Relaxed point defects in Zn4Ta2O9 (P-3c1)

Each is one defect in a periodic cell, named by the atoms that it adds and removes. Nearby atoms may have rearranged, and its site needn't be the most stable one. Unless it was free, the lattice is the bulk crystal's, which may come from another functional.

Zn in place of one O atom (O71Ta16Zn33, charge +4), loosely relaxed in r2SCAN:
120
Lattice="10.344 0 0 5.172 8.9582 0 0 0 14.1514" pbc="T T T"
Zn 12.851 7.439 0.117
Zn 5.187 2.992 0.191
Zn 10.331 3.004 0.212
Zn 7.702 7.45 0.209
O 3.375 3.076 1.077
O 3.407 0.093 1.151
O 8.481 0.112 1.151
O 0.897 1.39 1.196
O 6.037 1.414 1.202
O 8.521 2.905 1.24
O 6.04 4.604 1.222
O 11.215 4.577 1.225
O 8.706 5.914 1.185
O 3.52 6 1.177
O 11.079 7.413 1.166
O 5.961 7.468 1.325
Ta 10.154 0.01 1.903
Ta 7.77 4.496 1.996
Ta 12.957 4.571 1.965
Ta 10.287 8.901 1.966
Zn 2.622 1.638 2.155
Zn 7.623 1.537 2.609
Zn 5.253 5.968 2.777
Zn 10.314 5.951 2.755
O 6.634 0.017 3.526
O 9.897 1.163 3.549
O 4.307 1.333 3.51
O 1.902 3.092 3.516
O 7.039 3.164 3.55
O 4.054 4.53 3.523
O 9.248 4.458 3.546
O 12.17 5.754 3.548
O 9.587 7.681 3.53
O 7.067 5.737 3.569
O 4.536 7.72 3.555
Zn 5.198 3.04 4.219
Zn 10.369 3.011 4.238
Zn 12.917 7.451 4.264
Zn 7.897 7.27 4.534
Zn 2.694 1.571 4.705
Ta 7.782 4.382 5.094
Ta 12.944 4.57 5.084
Ta 10.453 8.927 5.076
Ta 15.372 8.885 5.156
O 0.983 1.385 5.725
O 8.611 8.905 5.731
O 3.506 3.036 5.824
O 6.171 7.503 5.751
O 5.944 1.523 5.871
O 8.78 2.957 5.859
O 6.056 4.331 5.872
O 11.236 4.347 5.86
O 8.533 5.935 5.941
O 13.731 6.07 5.873
O 11.299 7.49 5.9
O 13.713 8.843 5.937
Zn 7.733 1.504 6.939
Zn 5.196 5.923 6.872
Zn 10.354 5.938 6.888
Zn 2.545 1.425 7.237
Zn 5.176 2.98 7.306
Zn 10.31 3.039 7.342
Zn 7.753 7.354 7.426
Zn 12.909 7.435 7.419
O 4.254 1.432 8.234
O 9.472 1.395 8.166
O 4.259 4.543 8.222
O 4.411 7.401 8.23
O 9.575 7.433 8.215
O 6.891 0.089 8.297
O 1.754 2.936 8.257
O 6.997 2.91 8.261
O 9.447 4.593 8.296
O 6.759 5.854 8.276
O 11.966 5.881 8.263
O 6.875 8.931 8.274
Ta 2.572 4.446 9.067
Ta 7.733 4.438 9.101
Ta 10.332 8.949 9.066
Ta 15.496 8.933 9.071
Zn 5.163 5.946 9.894
Zn 10.316 5.925 9.896
Zn 7.709 1.481 9.96
Zn 2.561 1.479 10.145
O 5.869 1.259 10.608
O 11.042 1.264 10.607
O 3.318 3.192 10.608
O 8.474 3.17 10.627
O 6.265 4.46 10.623
O 11.442 4.456 10.609
O 8.47 5.74 10.63
O 13.651 5.746 10.596
O 11.042 7.644 10.598
O 5.874 7.651 10.621
O 8.843 8.923 10.6
O 14.01 8.94 10.594
Zn 12.892 7.445 11.243
Zn 5.161 2.976 11.348
Zn 10.317 2.979 11.35
Zn 7.722 7.44 11.331
Ta 12.906 4.503 12.144
Ta 10.337 8.908 12.139
Ta 15.458 8.915 12.145
Ta 7.731 4.492 12.167
O 4.412 1.524 12.912
O 11.943 3.044 12.93
O 4.274 4.379 12.931
O 6.852 8.813 12.928
O 12.055 8.839 12.925
O 9.565 1.502 12.977
O 6.783 3.05 12.975
O 9.44 4.349 12.975
O 6.959 6.003 13.002
O 12.109 6.005 12.954
O 9.364 7.518 12.962
O 14.559 7.508 13.009
Zn 2.575 1.474 13.554
Zn 7.722 1.505 13.798
Zn 5.141 5.934 13.895
Zn 10.292 5.954 13.883

Zn in place of one O atom (O71Ta16Zn33, charge -2), loosely relaxed in r2SCAN:
120
Lattice="10.344 0 0 5.172 8.9582 0 0 0 14.1514" pbc="T T T"
Zn 7.772 7.419 0.025
Zn 5.169 2.997 0.178
Zn 10.313 3.043 0.189
Zn 12.917 7.453 0.285
O 0.897 1.493 1.001
O 8.494 2.939 1.136
O 3.362 2.987 1.07
O 6.044 4.59 1.125
O 6.034 7.52 1.138
O 8.427 0.127 1.229
O 6.001 1.443 1.157
O 11.213 4.608 1.201
O 3.54 5.889 1.174
O 8.664 5.918 1.165
O 11.087 7.438 1.18
O 8.579 8.876 1.256
Ta 10.28 0.131 1.863
Ta 5.162 0.003 2.029
Ta 2.595 4.412 1.986
Ta 7.747 4.473 1.969
Zn 7.753 1.469 2.798
Zn 5.13 5.962 2.766
Zn 7.38 8.048 2.753
Zn 10.393 5.944 2.907
O 9.597 1.314 3.412
O 14.747 7.641 3.386
O 6.637 0.029 3.526
O 7.006 3.131 3.509
O 12.168 3.292 3.529
O 4.075 4.45 3.506
O 9.242 4.444 3.502
O 6.968 5.625 3.487
O 4.395 1.259 3.583
O 12.256 5.835 3.562
O 9.688 7.655 3.592
Zn 2.37 1.363 3.717
Zn 5.161 2.967 4.239
Zn 10.318 2.924 4.34
Zn 13.028 7.572 4.286
Ta 5.516 8.883 4.673
Zn 7.759 7.47 4.901
Ta 7.719 4.456 5.027
Ta 12.922 4.536 5.069
Ta 10.408 8.945 5.103
O 13.918 8.765 5.723
O 3.517 3.03 5.831
O 8.669 3.049 5.844
O 6.02 1.541 5.867
O 11.025 1.645 5.891
O 6.04 4.372 5.895
O 11.23 4.448 5.89
O 8.559 5.941 5.881
O 13.762 5.974 5.928
O 11.325 7.515 5.92
O 6.153 7.565 6.133
O 8.786 8.879 6.089
Zn 7.937 1.347 6.583
Zn 2.472 1.51 6.748
Zn 5.207 6 6.845
Zn 10.355 5.986 6.879
Zn 13.036 7.512 7.194
Zn 5.188 2.956 7.264
Zn 10.342 2.971 7.26
Zn 7.704 7.522 7.565
O 6.892 0.087 8.233
O 9.339 1.439 8.26
O 4.263 1.459 8.299
O 1.824 2.98 8.252
O 6.968 2.951 8.286
O 4.318 4.577 8.262
O 9.485 4.551 8.25
O 6.819 5.908 8.332
O 12.011 5.947 8.255
O 4.387 7.414 8.342
O 9.561 7.393 8.328
O 1.719 0.192 8.354
Ta 12.942 4.508 9.042
Ta 5.208 0.014 9.05
Ta 10.296 0.028 9.062
Ta 7.776 4.442 9.062
Zn 2.588 1.503 9.825
Zn 7.748 1.498 9.78
Zn 5.172 5.973 9.871
Zn 10.35 5.985 9.878
O 3.701 0.006 10.599
O 8.861 0.017 10.608
O 5.918 1.28 10.602
O 11.067 1.295 10.602
O 3.318 3.202 10.594
O 8.5 3.196 10.606
O 6.28 4.477 10.611
O 11.448 4.495 10.594
O 8.504 5.755 10.616
O 13.665 5.776 10.611
O 5.902 7.685 10.608
O 11.1 7.685 10.603
Zn 7.753 7.477 11.247
Zn 5.16 2.987 11.303
Zn 10.352 2.992 11.34
Zn 12.934 7.482 11.378
Ta 5.158 0 12.14
Ta 10.352 0.021 12.147
Ta 7.746 4.468 12.14
Ta 12.924 4.49 12.135
O 9.536 1.541 12.91
O 6.806 3.026 12.929
O 11.959 3.066 12.902
O 4.312 4.376 12.901
O 6.948 6.001 12.916
O 9.419 7.49 12.922
O 6.915 8.881 12.899
O 12.045 8.858 12.93
O 4.363 1.501 12.962
O 9.457 4.4 12.959
O 12.169 6.022 12.964
O 14.581 7.549 12.975
Zn 7.737 1.472 13.93
Zn 5.144 5.968 13.922
Zn 2.572 1.498 14.012
Zn 10.356 5.982 13.974

Zn in place of one O atom (O71Ta16Zn33, charge -1, atomic moments summing to 0.8 μB), relaxed in r2SCAN:
120
Lattice="10.344 0 0 5.172 8.9582 0 0 0 14.1514" pbc="T T T"
Zn 7.761 7.447 0.014
Zn 5.171 2.998 0.184
Zn 10.305 3.065 0.186
Zn 12.929 7.46 0.255
O 0.893 1.522 1.04
O 3.36 2.993 1.079
O 6.036 4.613 1.134
O 8.482 0.131 1.201
O 6.031 1.452 1.163
O 8.489 2.948 1.151
O 11.212 4.626 1.206
O 3.552 5.902 1.177
O 8.655 5.942 1.17
O 11.105 7.449 1.16
O 8.591 8.896 1.245
O 6.078 7.565 1.259
Ta 10.27 0.184 1.914
Ta 5.174 0.003 2.01
Ta 2.599 4.431 1.982
Ta 7.746 4.492 1.97
Zn 7.72 1.501 2.787
Zn 5.129 5.957 2.76
Zn 7.443 7.973 2.75
Zn 10.398 5.937 2.891
O 9.56 1.326 3.447
O 4.448 7.662 3.421
O 6.635 0.035 3.517
Zn 2.322 1.358 3.509
O 6.981 3.155 3.514
O 12.163 3.264 3.519
O 4.069 4.445 3.508
O 9.231 4.453 3.496
O 6.973 5.653 3.503
O 4.343 1.242 3.565
O 12.261 5.825 3.559
O 9.689 7.649 3.561
Zn 5.137 2.938 4.241
Zn 10.313 2.959 4.323
Zn 13.02 7.57 4.279
Ta 5.466 8.884 4.773
Zn 7.698 7.44 4.933
Ta 7.716 4.438 5.033
Ta 12.933 4.523 5.07
Ta 10.376 8.925 5.086
O 13.922 8.775 5.735
O 6 1.524 5.843
O 11.137 1.592 5.817
O 3.536 3.035 5.828
O 8.703 3.028 5.827
O 6.051 4.364 5.914
O 11.226 4.417 5.877
O 8.549 5.933 5.886
O 13.748 5.977 5.921
O 11.313 7.512 5.91
O 8.744 8.877 6.048
O 6.117 7.556 6.181
Zn 7.895 1.361 6.615
Zn 2.552 1.529 6.834
Zn 5.186 5.971 6.877
Zn 10.353 5.974 6.872
Zn 10.357 2.96 7.234
Zn 13.018 7.49 7.212
Zn 5.206 2.949 7.265
Zn 7.701 7.509 7.594
O 6.9 0.093 8.225
O 9.372 1.433 8.217
O 1.818 2.974 8.238
O 9.485 4.55 8.241
O 12.007 5.935 8.25
O 4.256 1.449 8.274
O 6.99 2.927 8.275
O 4.313 4.563 8.256
O 6.815 5.894 8.345
O 9.566 7.401 8.315
O 1.725 0.187 8.367
O 4.375 7.41 8.355
Ta 5.211 0.013 9.047
Ta 12.939 4.497 9.042
Ta 10.296 0.024 9.063
Ta 7.786 4.429 9.062
Zn 7.748 1.496 9.794
Zn 2.579 1.495 9.866
Zn 5.174 5.971 9.879
Zn 10.353 5.982 9.877
O 3.703 0.005 10.595
O 8.86 0.019 10.607
O 5.912 1.283 10.595
O 11.06 1.295 10.606
O 3.315 3.196 10.592
O 8.5 3.192 10.61
O 6.282 4.472 10.613
O 11.449 4.49 10.592
O 8.509 5.747 10.612
O 13.666 5.769 10.608
O 5.904 7.685 10.619
O 11.099 7.685 10.592
Zn 7.76 7.468 11.226
Zn 5.159 2.989 11.306
Zn 10.349 2.995 11.345
Zn 12.931 7.476 11.352
Ta 5.163 0.004 12.137
Ta 7.741 4.478 12.142
Ta 12.921 4.489 12.133
Ta 10.354 0.022 12.151
O 9.546 1.544 12.92
O 6.808 3.036 12.939
O 11.954 3.07 12.914
O 4.307 4.365 12.901
O 6.946 6.011 12.928
O 9.413 7.497 12.909
O 6.906 8.901 12.926
O 12.055 8.859 12.922
O 4.369 1.501 12.968
O 9.453 4.41 12.964
O 12.177 6.026 12.959
O 14.602 7.548 12.996
Zn 7.744 1.485 13.907
Zn 5.138 5.951 13.906
Zn 2.568 1.518 14.003
Zn 10.358 5.999 13.956

Zn in place of one Ta atom (O72Ta15Zn33, charge -2, atomic moments summing to 0.9 μB), loosely relaxed in r2SCAN:
120
Lattice="10.344 0 0 5.172 8.9582 0 0 0 14.1514" pbc="T T T"
Zn 5.166 2.987 0.168
Zn 10.377 2.924 0.329
Zn 7.685 7.46 0.345
Zn 12.973 7.54 0.344
O 6.041 1.45 1.147
O 3.377 2.978 1.148
O 6.061 4.52 1.15
O 3.472 0.071 1.185
O 8.512 0.205 1.204
O 1.062 1.477 1.209
O 8.549 2.979 1.178
O 11.221 4.589 1.203
O 3.494 5.913 1.177
O 8.717 5.897 1.204
O 5.934 7.275 1.208
O 11.105 7.424 1.199
Zn 5.166 8.944 1.931
Ta 5.178 0.02 1.997
Ta 2.599 4.472 1.997
Ta 7.741 4.47 1.996
Zn 2.474 1.422 2.74
Zn 7.888 1.416 2.743
Zn 5.182 6.105 2.725
Zn 10.343 5.972 2.796
O 6.62 0.038 3.535
O 4.374 1.285 3.532
O 7.051 3.145 3.528
O 1.899 3.204 3.533
O 4.098 4.532 3.525
O 7.002 5.714 3.538
O 12.19 5.774 3.549
O 9.621 1.349 3.635
O 9.249 4.477 3.553
O 9.601 7.669 3.553
O 14.723 7.675 3.597
O 6.698 8.92 3.625
Zn 5.177 2.987 4.169
Zn 10.392 3.006 4.269
Zn 7.748 7.42 4.256
Zn 12.903 7.501 4.264
Ta 0.01 0.013 4.983
Ta 5.15 0.012 5.073
Ta 2.612 4.49 5.07
Ta 7.757 4.452 5.071
O 5.938 1.537 5.882
O 11.107 1.54 5.923
O 3.536 3.049 5.883
O 8.685 3.056 5.934
O 6.044 4.373 5.882
O 11.229 4.384 5.863
O 8.524 6.003 5.865
O 13.702 5.997 5.922
O 6.117 7.534 5.913
O 11.282 7.53 5.863
O 13.811 8.842 5.91
O 8.651 8.868 5.936
Zn 2.567 1.497 6.823
Zn 7.769 1.465 6.815
Zn 5.188 5.99 6.818
Zn 10.344 5.972 6.825
Zn 5.175 2.984 7.274
Zn 10.346 2.961 7.285
Zn 7.734 7.474 7.279
Zn 12.952 7.479 7.281
O 1.72 0.109 8.295
O 6.876 0.094 8.263
O 4.23 1.439 8.275
O 9.389 1.429 8.292
O 6.988 2.938 8.271
O 1.819 2.954 8.265
O 4.304 4.577 8.271
O 9.483 4.573 8.255
O 6.824 5.905 8.264
O 11.988 5.922 8.253
O 4.41 7.41 8.294
O 9.566 7.415 8.255
Ta 7.769 4.472 9.062
Ta 12.93 4.489 9.064
Ta 10.336 8.95 9.063
Ta 5.172 8.955 9.082
Zn 2.586 1.492 9.872
Zn 7.757 1.491 9.87
Zn 5.173 5.971 9.872
Zn 10.344 5.971 9.874
O 8.863 0.001 10.62
O 0.743 1.279 10.622
O 5.904 1.279 10.601
O 3.328 3.202 10.603
O 8.515 3.194 10.604
O 6.283 4.472 10.6
O 11.454 4.483 10.607
O 8.5 5.754 10.604
O 13.663 5.771 10.608
O 5.911 7.671 10.622
O 11.081 7.674 10.606
O 8.858 8.944 10.605
Zn 5.171 2.985 11.317
Zn 10.361 2.987 11.401
Zn 7.753 7.448 11.404
Zn 12.92 7.476 11.405
Ta 7.774 4.456 12.156
Ta 12.939 4.5 12.159
Ta 10.321 8.954 12.157
Ta 15.513 8.956 12.167
O 4.359 1.536 12.934
O 6.833 3.008 12.94
O 11.999 3.058 12.936
O 4.321 4.412 12.942
O 7 5.99 12.925
O 12.036 8.859 12.93
O 9.607 1.55 12.955
O 9.482 4.378 12.957
O 12.156 6.016 12.961
O 9.397 7.517 12.961
O 14.54 7.541 12.955
O 6.883 8.817 12.957
Zn 2.548 1.466 13.941
Zn 7.787 1.472 13.95
Zn 5.186 6.019 13.948
Zn 10.344 5.973 13.937

Ta in place of one O atom (O71Ta17Zn32, charge +1), loosely relaxed in r2SCAN:
120
Lattice="10.344 0 0 5.172 8.9582 0 0 0 14.1514" pbc="T T T"
Zn 5.191 2.96 0.215
Zn 10.329 3.04 0.157
Zn 7.722 7.412 0.195
Zn 13.054 7.56 0.338
O 0.828 1.365 0.805
O 8.817 8.952 0.956
O 3.343 2.952 1.133
O 8.55 2.997 1.15
O 6.023 4.583 1.217
O 11.228 4.57 1.214
O 3.524 5.892 1.216
O 8.72 5.927 1.227
O 11.212 7.406 1.201
O 8.693 0.18 1.301
O 6.12 1.447 1.268
O 5.982 7.442 1.325
Zn 2.501 1.311 1.875
Ta 2.6 4.462 2.012
Ta 7.755 4.466 1.998
Ta 10.396 8.895 1.989
Ta 0.161 0.142 2.158
Zn 5.17 5.937 2.744
Zn 7.724 1.472 2.773
Zn 10.337 5.945 2.79
O 7.025 3.215 3.516
O 9.637 7.668 3.514
O 4.341 1.288 3.577
O 9.472 1.271 3.593
O 12.117 3.152 3.589
O 4.028 4.444 3.555
O 9.211 4.514 3.557
O 12.174 5.731 3.572
O 7.021 5.788 3.557
O 4.48 7.635 3.58
Zn 7.565 7.696 3.583
O 11.794 8.946 3.595
Zn 5.215 2.981 4.244
Zn 10.157 2.957 4.268
Zn 12.926 7.457 4.283
Ta 2.341 1.262 4.366
Ta 12.865 4.498 5.104
Ta 7.734 4.576 5.093
Ta 5.107 8.721 5.123
Ta 10.366 8.893 5.095
O 3.332 2.861 5.734
O 3.407 0.069 5.809
O 0.895 1.372 5.795
O 5.915 1.505 5.89
O 8.71 3.084 5.866
O 6.006 4.318 5.867
O 11.183 4.356 5.932
O 13.67 6.005 5.895
O 11.244 7.482 5.947
O 13.694 8.85 5.905
O 8.515 5.985 6.018
O 6.026 7.415 6.072
Zn 7.762 1.51 6.786
Zn 5.115 5.869 6.928
Zn 10.327 5.957 6.93
Zn 2.59 1.495 7.203
Zn 5.233 2.929 7.294
Zn 10.27 3.022 7.327
Zn 7.705 7.394 7.28
Zn 12.924 7.478 7.351
O 9.439 1.402 8.217
O 4.233 4.472 8.173
O 1.728 0.029 8.289
O 6.884 0.096 8.306
O 4.265 1.465 8.301
O 7.031 2.91 8.256
O 1.731 2.953 8.281
O 9.47 4.6 8.334
O 6.745 5.858 8.342
O 11.984 5.914 8.285
O 4.363 7.389 8.333
O 9.532 7.459 8.256
Ta 7.745 4.448 9.107
Ta 12.906 4.464 9.068
Ta 5.174 8.929 9.071
Ta 10.338 8.949 9.087
Zn 7.76 1.466 9.85
Zn 5.202 5.972 9.909
Zn 10.315 5.958 9.925
Zn 2.583 1.482 10.097
O 5.935 1.253 10.633
O 11.066 1.272 10.602
O 3.336 3.202 10.608
O 8.478 3.176 10.626
O 6.267 4.451 10.646
O 11.455 4.491 10.61
O 8.472 5.748 10.639
O 3.345 5.751 10.596
O 5.898 7.671 10.626
O 11.086 7.662 10.623
O 14.034 8.931 10.618
O 8.88 8.952 10.628
Zn 5.18 2.953 11.346
Zn 10.337 2.993 11.321
Zn 7.76 7.459 11.34
Zn 12.923 7.451 11.348
Ta 12.961 4.548 12.147
Ta 7.75 4.456 12.186
Ta 10.407 8.922 12.172
Ta 15.456 8.934 12.155
O 9.525 1.546 12.85
O 4.421 1.552 12.896
O 11.96 3.089 12.866
O 9.438 7.481 12.91
O 6.901 8.774 12.852
O 6.827 3.026 13.009
O 4.304 4.385 12.976
O 9.478 4.398 12.962
O 6.977 5.979 13.006
O 12.179 6.049 12.954
O 14.571 7.512 13.022
O 12.08 8.865 13.02
Zn 2.542 1.484 13.422
Zn 10.371 5.99 13.929
Zn 7.827 1.486 13.989
Zn 5.181 5.971 13.965

Ta in place of one O atom (O71Ta17Zn32, charge +3), loosely relaxed in r2SCAN:
120
Lattice="10.344 0 0 5.172 8.9582 0 0 0 14.1514" pbc="T T T"
Zn 5.177 2.957 0.127
Zn 10.315 3.058 0.119
Zn 12.985 7.419 0.217
O 0.888 1.53 1.059
O 6.146 1.466 1.146
O 3.371 2.929 1.058
O 6.032 4.565 1.116
O 11.162 7.422 1.148
O 8.592 0.084 1.16
O 8.533 2.903 1.152
O 11.214 4.614 1.197
O 3.589 5.86 1.217
O 8.651 8.807 1.283
O 8.517 6.053 1.351
O 6.128 7.59 1.377
Ta 10.292 0.221 1.942
Ta 5.289 0.019 1.952
Ta 2.608 4.351 1.964
Ta 7.695 4.371 1.951
Ta 7.704 7.548 2.66
Zn 7.754 1.505 2.8
Zn 10.453 5.872 2.769
Zn 5.003 5.955 2.772
Zn 2.33 1.235 3.39
O 6.938 5.807 3.428
O 9.611 7.602 3.432
O 4.384 1.199 3.535
O 9.653 1.328 3.502
O 1.856 3.159 3.518
O 6.985 3.22 3.49
O 4.057 4.412 3.515
O 9.184 4.506 3.501
O 12.253 5.747 3.525
O 4.561 7.75 3.543
O 11.838 8.952 3.496
Zn 5.138 2.944 4.277
Zn 10.341 3.064 4.318
Zn 12.936 7.449 4.286
Ta 5.205 0.036 5.088
Ta 2.599 4.499 5.073
Ta 7.762 4.512 5.066
Zn 7.604 7.695 5.122
Ta 15.444 8.933 5.113
O 11.166 1.519 5.765
O 5.988 1.556 5.834
O 6.044 4.406 5.83
O 11.2 4.379 5.83
O 11.29 7.51 5.816
O 3.547 3.045 5.854
O 8.693 3.083 5.851
O 8.47 6.042 5.929
O 13.707 6.042 5.856
O 13.745 8.896 5.859
O 3.599 -0.001 6.082
O 5.945 7.615 6.188
Zn 10.339 5.993 6.836
Zn 2.57 1.547 6.913
Zn 7.761 1.537 6.877
Zn 5.142 5.923 6.906
Zn 5.161 2.993 7.293
Zn 10.346 3.029 7.293
Zn 12.928 7.462 7.325
Zn 7.752 7.461 7.769
O 6.906 0.119 8.226
O 9.414 1.461 8.203
O 6.975 2.932 8.238
O 1.798 2.966 8.212
O 4.288 4.578 8.23
O 9.453 4.596 8.231
O 11.976 5.909 8.212
O 4.253 1.475 8.299
O 6.776 5.887 8.336
O 4.349 7.429 8.337
O 9.613 7.417 8.315
O 1.721 0.148 8.354
Ta 12.918 4.49 9.034
Ta 5.223 0.046 9.06
Ta 10.282 0.033 9.071
Ta 7.767 4.424 9.066
Zn 2.583 1.495 9.885
Zn 5.16 5.97 9.89
Zn 10.362 5.994 9.856
Zn 7.756 1.497 9.969
O 3.711 0.014 10.606
O 8.867 0.006 10.616
O 5.908 1.295 10.611
O 11.077 1.272 10.6
O 3.314 3.199 10.565
O 8.517 3.206 10.605
O 6.292 4.482 10.601
O 11.442 4.49 10.575
O 8.519 5.744 10.605
O 13.654 5.766 10.579
O 5.895 7.676 10.622
O 11.103 7.698 10.582
Zn 7.763 7.466 11.014
Zn 5.163 3.008 11.279
Zn 10.368 2.973 11.291
Zn 12.926 7.466 11.334
Ta 7.75 4.495 12.149
Ta 12.925 4.475 12.096
Ta 10.353 8.945 12.144
Ta 0.021 0 12.158
O 9.557 1.548 12.892
O 6.825 3.035 12.915
O 11.925 3.082 12.893
O 4.306 4.304 12.866
O 12.246 6.03 12.942
O 9.476 7.464 12.934
O 12.083 8.842 12.909
O 4.381 1.457 13.008
O 9.419 4.466 13.044
O 6.912 5.986 12.959
O 14.652 7.53 13.04
O 6.899 8.935 12.971
Zn 7.764 1.474 13.817
Zn 5.104 5.863 13.847
Zn 2.549 1.563 13.911
Zn 10.461 5.991 13.876
Zn 7.783 7.455 13.958

Ta in place of one O atom (O71Ta17Zn32, charge +5), loosely relaxed in r2SCAN:
120
Lattice="10.344 0 0 5.172 8.9582 0 0 0 14.1514" pbc="T T T"
Zn 5.176 2.974 0.105
Zn 10.34 3.034 0.12
Zn 12.957 7.402 0.231
O 0.871 1.503 1.146
O 3.4 2.917 1.085
O 8.533 2.858 1.143
O 8.558 0.106 1.167
O 6.161 1.483 1.169
O 6.041 4.576 1.192
O 11.229 4.599 1.218
O 8.556 5.951 1.238
O 3.593 5.863 1.253
O 11.128 7.426 1.28
O 8.634 8.836 1.252
O 6.139 7.632 1.404
Ta 5.305 0.083 1.998
Ta 10.206 0.21 1.976
Ta 2.627 4.331 1.99
Ta 7.699 4.262 1.983
Ta 7.841 7.396 2.268
Zn 10.498 5.878 2.782
Zn 5.023 5.968 2.825
Zn 7.734 1.49 2.888
O 7.016 5.965 3.448
O 9.637 1.338 3.533
O 1.882 3.118 3.544
O 6.981 3.233 3.527
O 4.068 4.424 3.543
O 9.18 4.519 3.482
O 9.43 7.573 3.467
O 4.507 7.778 3.547
O 11.809 8.92 3.533
Zn 2.38 1.201 3.572
O 4.425 1.203 3.552
O 12.253 5.715 3.555
Zn 10.366 3.088 4.339
Zn 12.929 7.399 4.334
Zn 5.132 2.986 4.374
Zn 7.631 7.7 4.906
Ta 10.194 0.009 5.144
Ta 5.223 0.06 5.133
Ta 2.608 4.495 5.104
Ta 7.793 4.543 5.096
O 11.166 1.512 5.765
O 6.063 4.442 5.813
O 11.199 4.376 5.843
O 11.276 7.511 5.831
O 5.979 1.572 5.887
O 3.558 3.036 5.875
O 8.703 3.105 5.864
O 13.708 6.047 5.873
O 8.481 6.104 5.91
O 13.688 8.915 5.895
O 5.998 7.585 5.974
O 8.698 8.957 5.974
Zn 2.563 1.533 6.945
Zn 7.754 1.564 6.933
Zn 5.161 5.956 6.905
Zn 10.35 5.991 6.862
Zn 10.359 3.043 7.329
Zn 5.132 3.003 7.359
Zn 12.922 7.46 7.378
Zn 7.772 7.45 7.584
O 9.425 1.469 8.192
O 6.957 2.95 8.232
O 1.808 2.962 8.229
O 4.29 4.602 8.243
O 9.451 4.61 8.228
O 11.967 5.912 8.232
O 1.716 0.094 8.31
O 6.91 0.126 8.254
O 4.231 1.451 8.292
O 6.797 5.917 8.321
O 4.389 7.445 8.269
O 9.593 7.436 8.312
Ta 12.92 4.49 9.05
Ta 5.221 0.041 9.073
Ta 10.294 0.043 9.056
Ta 7.76 4.435 9.058
Zn 2.581 1.513 9.915
Zn 5.14 5.961 9.888
Zn 10.375 5.985 9.871
Zn 7.753 1.489 9.992
O 3.706 0.024 10.625
O 5.905 1.298 10.627
O 11.075 1.273 10.578
O 3.322 3.208 10.576
O 8.508 3.202 10.592
O 6.295 4.491 10.591
O 11.448 4.482 10.592
O 8.526 5.74 10.611
O 13.646 5.773 10.591
Zn 7.752 7.466 10.611
O 5.876 7.669 10.618
O 11.092 7.696 10.587
O 14.035 8.949 10.607
Zn 5.165 3.019 11.265
Zn 10.36 2.973 11.285
Zn 12.913 7.46 11.327
Ta 10.331 0.005 12.146
Ta 7.748 4.466 12.14
Ta 12.925 4.472 12.108
Ta 10.376 8.955 12.151
O 9.55 1.563 12.885
O 6.813 3.019 12.92
O 11.93 3.089 12.923
O 4.306 4.292 12.88
O 12.099 8.826 12.934
O 1.682 0.082 12.984
O 4.387 1.436 13.04
O 9.419 4.432 13.029
O 6.86 5.903 13.001
O 12.264 6.029 12.978
O 9.585 7.45 12.994
O 14.67 7.548 13.081
Zn 7.77 7.481 13.482
Zn 7.765 1.471 13.787
Zn 2.55 1.597 13.94
Zn 5.059 5.852 13.871
Zn 10.482 5.923 13.873
